Relaxed structures: C2/c Cu6Sn5(100) on Fm-3m Pt(111)

1 cell of Cu6Sn5(100) on 11 of Pt(111), with [010] along [2-31]; the film is strained by +4.6% and −0.8% in the plane and −1.3% along its normal. The learned potential PET-MAD placed the film on the substrate, for up to three pairs of terminations. DFT then relaxed up to 6 Å on each side of the interface, with the rest of the substrate held and the rest of the film rigid, and the same atoms of each slab alone.

The interface (36 Cu, 66 Pt and 30 Sn atoms), relaxed in r2SCAN+rVV10:
132
Lattice="-1.3914 7.2298 0 -9.7396 -2.4099 0 0 0 40.96" pbc="T T F"
Pt -8.346 -1.602 6.572
Pt -9.738 0.808 6.572
Pt -6.955 0.808 6.572
Pt -4.172 0.808 6.572
Pt -1.39 0.808 6.572
Pt -8.346 3.218 6.572
Pt -5.564 3.218 6.572
Pt -2.781 3.218 6.572
Pt -6.955 5.628 6.572
Pt -4.172 5.628 6.572
Pt -1.39 5.628 6.572
Pt -9.739 -0.803 8.863
Pt -6.956 -0.803 8.863
Pt -4.173 -0.803 8.863
Pt -8.347 1.607 8.863
Pt -5.565 1.607 8.863
Pt -2.782 1.607 8.863
Pt -9.739 4.017 8.863
Pt -6.956 4.017 8.863
Pt -4.173 4.017 8.863
Pt -1.391 4.017 8.863
Pt -2.782 6.427 8.863
Pt -8.348 0 11.115
Pt -5.566 0 11.115
Pt -2.783 0 11.115
Pt 0 0 11.115
Pt -9.74 2.41 11.115
Pt -6.957 2.41 11.115
Pt -4.174 2.41 11.115
Pt -1.391 2.41 11.115
Pt -8.348 4.82 11.115
Pt -5.566 4.82 11.115
Pt -2.783 4.82 11.115
Pt -8.351 -1.604 13.339
Pt -1.385 0.799 13.347
Pt -8.336 3.204 13.333
Pt -6.957 5.626 13.334
Pt -1.395 5.609 13.347
Pt -9.738 0.808 13.382
Pt -6.949 0.815 13.356
Pt -4.161 0.806 13.355
Pt -5.544 3.211 13.359
Pt -2.771 3.209 13.374
Pt -4.17 5.61 13.352
Pt -9.736 3.99 15.534
Pt -9.737 -0.776 15.622
Pt -6.974 -0.762 15.574
Pt -4.188 -0.811 15.571
Pt -8.341 1.601 15.647
Pt -5.533 1.625 15.634
Pt -2.772 1.619 15.629
Pt -6.936 3.999 15.562
Pt -2.789 6.398 15.586
Pt -4.146 3.993 15.653
Pt -1.405 4.013 15.667
Pt -8.365 4.836 17.717
Pt -2.823 0.019 17.806
Pt -11.114 4.791 17.778
Pt -5.594 0.001 17.893
Pt -9.738 2.41 17.938
Pt -6.959 2.382 17.947
Pt -5.559 4.802 17.853
Pt -1.35 2.441 18.01
Pt -8.34 0.023 18.106
Pt -4.168 2.434 18.147
Pt -2.78 4.807 18.079
Cu -8.257 -1.988 19.845
Sn -7.162 4.226 19.945
Cu -4.511 5.837 19.888
Sn -1.368 0.556 19.954
Sn -4.73 0.799 20.286
Cu -7.422 1.502 20.32
Cu -2.344 3.173 20.266
Sn -10.068 2.626 20.535
Cu -9.44 0.09 20.571
Cu -4.757 3.455 20.571
Sn -7.151 -0.732 21.874
Cu -10.857 4.784 21.906
Cu -5.94 5.605 21.864
Sn -3.142 5.14 21.972
Cu -8.533 1.468 22.625
Cu -3.629 2.459 22.595
Sn -1.014 2.082 22.911
Sn -6.304 3.067 22.878
Sn -3.636 0.024 23.693
Sn -9.379 3.721 23.76
Cu -7.258 5.441 23.943
Cu -2.391 6.725 23.954
Sn -7.234 0.454 24.828
Sn -2.862 4.008 24.813
Cu -9.798 1.222 24.87
Cu -4.843 2.088 24.888
Sn -0.233 1.117 25.935
Cu -1.139 5.739 25.95
Cu -5.01 -0.329 25.971
Sn -5.92 4.293 25.985
Cu -8.641 5.114 25.959
Cu -3.768 6.322 25.959
Cu -6.091 1.774 27.048
Cu -1.307 3.321 27.032
Sn -3.288 1.404 27.111
Sn -8.654 2.551 27.093
Cu -10.018 4.803 28.02
Cu -5.125 5.952 28.039
Sn -6.453 -0.737 28.229
Sn -2.489 5.448 28.261
Sn -9.55 -0.077 29.03
Sn -5.166 3.378 28.998
Cu -7.378 1.615 29.237
Cu -2.528 2.871 29.221
Cu -1.596 7.104 30.149
Sn -3.037 0.231 30.164
Sn -8.811 3.822 30.194
Cu -6.325 5.464 30.183
Cu -1.308 1.986 31.242
Sn -6.038 0.404 31.34
Cu -8.739 1.271 31.297
Cu -3.871 2.597 31.313
Cu -6.551 3.025 31.27
Sn -1.781 4.617 31.316
Cu -7.659 5.122 32.238
Cu -2.879 6.842 32.247
Sn -8.912 -1.242 32.546
Sn -4.955 4.73 32.624
Cu -10.177 1.078 33.306
Cu -5.229 1.996 33.306
Sn -7.855 2.412 33.644
Sn -2.564 1.957 33.686
Cu -2.909 -0.576 34.207
Cu -8.926 4.703 34.276
Sn -1.566 5.783 34.338
Sn -5.581 -0.52 34.353

The strained slab of C2/c Cu6Sn5(100) alone (36 Cu and 30 Sn atoms), relaxed in r2SCAN+rVV10:
66
Lattice="-1.3914 7.2298 0 -9.7396 -2.4099 0 0 0 28" pbc="T T F"
Sn -1.234 0.4 6.574
Sn -7.039 4.505 6.589
Cu -4.699 5.993 6.923
Cu -9.59 4.95 6.958
Sn -4.431 1.012 7.577
Sn -9.814 2.423 7.599
Cu -9.511 -0.194 7.818
Cu -7.021 1.946 7.831
Cu -2.24 2.781 7.8
Cu -4.947 3.567 7.818
Sn -7.083 -0.678 8.737
Sn -3.112 5.154 8.843
Cu -10.998 4.659 8.901
Cu -6.003 5.652 8.945
Cu -8.553 1.395 9.782
Cu -3.689 2.545 9.825
Sn -1.038 1.973 10.106
Sn -6.38 3.195 10.081
Sn -3.686 0.03 10.751
Sn -9.467 3.728 10.774
Cu -7.378 5.51 11.022
Cu -2.474 6.63 11.024
Sn -7.287 0.472 11.928
Sn -2.916 4.025 11.913
Cu -9.851 1.24 11.97
Cu -4.896 2.105 11.988
Sn -0.286 1.134 13.035
Cu -1.192 5.756 13.05
Cu -5.063 -0.312 13.071
Sn -5.973 4.31 13.085
Cu -8.694 5.131 13.059
Cu -3.821 6.34 13.06
Cu -6.144 1.791 14.148
Cu -1.36 3.338 14.132
Sn -3.342 1.422 14.211
Sn -8.707 2.568 14.193
Cu -10.071 4.82 15.121
Cu -5.178 5.969 15.139
Sn -6.507 -0.72 15.329
Sn -2.543 5.465 15.361
Sn -9.603 -0.06 16.13
Sn -5.219 3.396 16.099
Cu -7.432 1.633 16.337
Cu -2.581 2.888 16.321
Cu -1.649 7.122 17.249
Sn -3.09 0.249 17.264
Sn -8.864 3.839 17.294
Cu -6.378 5.482 17.283
Cu -1.361 2.004 18.342
Sn -6.092 0.421 18.44
Cu -8.793 1.289 18.397
Cu -3.924 2.614 18.413
Cu -6.605 3.043 18.37
Sn -1.834 4.635 18.416
Cu -1.541 -0.371 19.347
Cu -7.712 5.14 19.338
Sn -8.966 -1.225 19.646
Sn -5.008 4.747 19.724
Cu -10.23 1.095 20.406
Cu -5.282 2.014 20.406
Sn -7.908 2.429 20.744
Sn -2.617 1.974 20.787
Cu -2.962 -0.558 21.307
Cu -8.979 4.72 21.376
Sn -1.619 5.8 21.438
Sn -5.635 -0.503 21.453

The interface (36 Cu, 66 Pt and 30 Sn atoms), relaxed in r2SCAN+rVV10:
132
Lattice="-1.3914 7.2298 0 -9.7396 -2.4099 0 0 0 43.2" pbc="T T F"
Pt -8.346 -1.602 7.574
Pt -9.738 0.808 7.574
Pt -6.955 0.808 7.574
Pt -4.172 0.808 7.574
Pt -1.39 0.808 7.574
Pt -8.346 3.218 7.574
Pt -5.564 3.218 7.574
Pt -2.781 3.218 7.574
Pt -6.955 5.628 7.574
Pt -4.172 5.628 7.574
Pt -1.39 5.628 7.574
Pt -9.739 -0.803 9.865
Pt -6.956 -0.803 9.865
Pt -4.173 -0.803 9.865
Pt -8.347 1.607 9.865
Pt -5.565 1.607 9.865
Pt -2.782 1.607 9.865
Pt -9.739 4.017 9.865
Pt -6.956 4.017 9.865
Pt -4.173 4.017 9.865
Pt -1.391 4.017 9.865
Pt -2.782 6.427 9.865
Pt -8.348 0 12.117
Pt -5.566 0 12.117
Pt -2.783 0 12.117
Pt 0 0 12.117
Pt -9.74 2.41 12.117
Pt -6.957 2.41 12.117
Pt -4.174 2.41 12.117
Pt -1.391 2.41 12.117
Pt -8.348 4.82 12.117
Pt -5.566 4.82 12.117
Pt -2.783 4.82 12.117
Pt -9.734 0.787 14.33
Pt -6.944 0.79 14.346
Pt -8.349 3.213 14.341
Pt -2.788 3.19 14.347
Pt -1.391 5.622 14.345
Pt -8.343 -1.613 14.368
Pt -4.158 0.785 14.377
Pt -1.393 0.793 14.378
Pt -5.563 3.199 14.354
Pt -6.942 5.62 14.359
Pt -4.167 5.609 14.369
Pt -1.384 3.981 16.537
Pt -9.732 -0.83 16.622
Pt -6.936 -0.818 16.624
Pt -8.346 1.564 16.551
Pt -5.548 1.557 16.603
Pt -9.748 4.022 16.62
Pt -6.979 4.013 16.592
Pt -4.186 3.968 16.602
Pt -2.773 6.436 16.641
Pt -4.141 -0.828 16.66
Pt -2.795 1.566 16.666
Pt -9.729 2.412 18.811
Pt -6.974 2.365 18.773
Pt -2.728 4.778 18.772
Pt -8.363 -0.087 18.944
Pt -1.396 2.413 18.87
Pt -5.618 4.794 18.896
Pt -5.583 -0.025 18.994
Pt -4.201 2.358 18.991
Pt -8.411 4.786 19.009
Pt -1.406 7.198 19.081
Pt -2.771 -0.052 19.157
Cu -1.306 4.127 20.843
Sn -8.291 1.578 20.939
Cu -5.869 3.152 20.855
Sn -3.971 5.067 21.005
Cu -4.276 0.698 21.134
Cu -8.524 -1.58 21.217
Sn -1.481 1.268 21.199
Sn -7.183 5.628 21.221
Sn -10.276 3.375 22.686
Cu -7.421 3.141 22.842
Cu -2.512 4.027 22.94
Sn -4.936 2.313 23.004
Cu -9.811 -1.483 23.586
Cu -5.046 -0.312 23.567
Cu -2.54 1.566 23.643
Cu -8.622 5.227 23.596
Sn -7.746 0.546 23.802
Sn -3.819 6.158 23.915
Cu -8.762 2.815 24.873
Sn -6.39 4.491 24.936
Sn -0.926 3.219 24.952
Cu -3.757 3.57 24.964
Cu -6.348 -0.565 25.79
Cu -1.455 0.584 25.808
Sn -4.175 1.125 25.999
Sn -9.951 4.9 26.031
Sn -7.272 1.785 26.8
Sn -2.888 5.241 26.768
Cu -9.989 2.323 26.99
Cu -5.101 3.478 27.007
Sn -0.7 2.055 27.922
Sn -6.462 5.731 27.938
Cu -7.635 -0.731 27.979
Cu -2.68 0.135 27.997
Sn -9.201 3.983 29.044
Cu -8.716 1.376 29.059
Sn -3.757 2.339 29.095
Cu -6.478 3.161 29.068
Cu -1.605 4.369 29.069
Cu -4.239 4.947 29.081
Cu -8.884 -1.042 30.141
Cu -3.928 -0.179 30.158
Sn -6.491 0.597 30.202
Sn -2.517 6.681 30.22
Cu -7.799 2.797 31.129
Cu -2.945 4.064 31.126
Sn -10.081 1.052 31.392
Sn -5.692 4.572 31.367
Sn -3.003 1.503 32.042
Sn -8.779 5.111 32.069
Cu -5.251 -0.316 32.349
Cu -0.361 0.911 32.299
Cu -9.176 2.669 33.215
Cu -4.171 3.623 33.254
Sn -2.354 5.536 33.346
Sn -6.728 1.75 33.434
Cu -6.78 -0.872 34.315
Cu -1.823 0.697 34.334
Cu -4.29 1.258 34.327
Cu -10.237 4.737 34.32
Sn -9.397 0.063 34.468
Sn -5.4 5.869 34.508
Cu -10.47 2.318 35.245
Cu -5.574 3.343 35.193
Sn -2.769 3.047 35.588
Sn -8.116 3.837 35.56

The strained slab of C2/c Cu6Sn5(100) alone (36 Cu and 30 Sn atoms), relaxed in r2SCAN+rVV10:
66
Lattice="-1.3914 7.2298 0 -9.7396 -2.4099 0 0 0 28" pbc="T T F"
Sn -8.282 1.571 6.548
Cu -6.276 3.446 6.617
Sn -3.957 4.853 6.557
Cu -1.206 4.109 6.692
Sn -5.879 -1.454 7.221
Sn -1.463 1.569 7.203
Cu -8.512 -0.968 7.642
Cu -3.583 -0.024 7.623
Sn -4.875 2.265 8.405
Sn -10.24 3.514 8.37
Cu -7.485 3.125 8.704
Cu -2.563 3.883 8.685
Cu -5.051 -0.262 9.594
Sn -7.715 0.628 9.595
Cu -0.188 0.874 9.588
Sn -3.676 6.077 9.635
Cu -2.709 1.506 9.668
Cu -8.61 5.221 9.65
Cu -8.844 2.784 10.727
Sn -6.363 4.45 10.729
Sn -1.008 3.226 10.758
Cu -3.852 3.55 10.754
Cu -6.399 -0.59 11.659
Cu -1.506 0.558 11.677
Sn -4.226 1.1 11.868
Sn -10.001 4.874 11.9
Sn -2.938 5.215 12.637
Sn -7.322 1.759 12.668
Cu -10.04 2.298 12.859
Cu -5.151 3.452 12.876
Cu -7.685 -0.757 13.848
Sn -0.75 2.029 13.791
Sn -6.512 5.705 13.806
Cu -2.731 0.109 13.866
Cu -8.766 1.35 14.928
Cu -6.528 3.135 14.937
Sn -9.251 3.958 14.913
Cu -1.655 4.343 14.938
Cu -4.289 4.921 14.949
Sn -3.807 2.314 14.963
Cu -8.934 -1.068 16.01
Cu -3.978 -0.205 16.026
Sn -6.541 0.572 16.071
Sn -2.567 6.655 16.089
Cu -7.849 2.771 16.998
Cu -2.995 4.038 16.994
Sn -5.743 4.546 17.236
Sn -10.131 1.026 17.26
Sn -3.054 1.477 17.911
Sn -8.829 5.085 17.938
Cu -5.302 -0.342 18.218
Cu -0.411 0.885 18.167
Cu -9.226 2.643 19.084
Cu -4.221 3.597 19.123
Sn -2.404 5.51 19.215
Sn -6.778 1.724 19.303
Cu -6.83 -0.897 20.184
Cu -1.873 0.671 20.202
Cu -4.341 1.232 20.195
Cu -10.287 4.711 20.189
Sn -9.447 0.038 20.336
Sn -5.45 5.843 20.376
Cu -10.521 2.292 21.113
Cu -5.624 3.317 21.062
Sn -8.166 3.811 21.429
Sn -2.819 3.021 21.457

The strained slab of C2/c Cu6Sn5(100) alone (36 Cu and 30 Sn atoms), relaxed in r2SCAN+rVV10:
66
Lattice="-1.3914 7.2298 0 -9.7396 -2.4099 0 0 0 28.8" pbc="T T F"
Sn -1.534 5.154 6.833
Sn -6.026 2.406 6.94
Cu -8.686 2.43 7.223
Cu -3.887 3.99 7.183
Sn -9.077 -0.191 7.761
Sn -5.153 6.259 7.776
Cu -6.258 -0.228 8.141
Cu -1.232 0.365 8.137
Sn -2.412 2.64 8.93
Sn -7.814 4.37 8.871
Cu -7.476 1.662 9.224
Cu -10.088 2.134 9.19
Cu -5.154 3.621 9.204
Cu -2.965 5.316 9.173
Cu -7.657 -0.775 10.126
Cu -2.678 0.152 10.167
Sn -5.146 1.061 10.202
Sn -10.911 4.508 10.25
Cu -6.621 3.218 11.148
Cu -1.725 4.241 11.188
Sn -8.816 1.357 11.416
Sn -4.403 4.914 11.368
Sn -1.757 1.737 12.095
Sn -7.533 5.511 12.127
Cu -8.859 -1.181 12.317
Cu -3.97 -0.026 12.334
Sn -10.7 3.37 13.249
Sn -5.332 2.227 13.265
Cu -7.896 2.995 13.306
Cu -2.941 3.86 13.324
Cu -5.348 -0.343 14.395
Sn -8.07 0.479 14.372
Cu -0.474 0.865 14.396
Cu -3.108 1.443 14.408
Cu -8.976 5.102 14.386
Sn -4.017 6.065 14.422
Cu -9.144 2.683 15.468
Sn -1.387 3.177 15.547
Cu -4.189 3.546 15.485
Sn -6.752 4.323 15.529
Cu -6.724 -0.654 16.457
Cu -1.831 0.495 16.475
Sn -4.551 1.036 16.666
Sn -10.327 4.81 16.698
Sn -7.646 1.665 17.443
Sn -3.253 5.193 17.399
Cu -10.344 2.284 17.612
Cu -5.447 3.35 17.658
Cu -8.047 -0.851 18.639
Sn -1.187 2.042 18.595
Sn -6.941 5.528 18.622
Cu -3.063 0.11 18.669
Cu -9.102 1.278 19.615
Cu -6.882 2.962 19.635
Cu -1.994 4.432 19.637
Cu -4.616 4.874 19.587
Sn -9.706 3.908 19.911
Sn -4.275 2.202 20.029
Cu -9.448 -1.008 20.723
Cu -4.406 -0.422 20.701
Sn -6.938 0.273 20.979
Sn -3.021 6.775 21.008
Cu -8.203 2.561 21.631
Cu -3.411 4.172 21.625
Sn -6.131 4.319 21.871
Sn -0.799 3.659 21.972
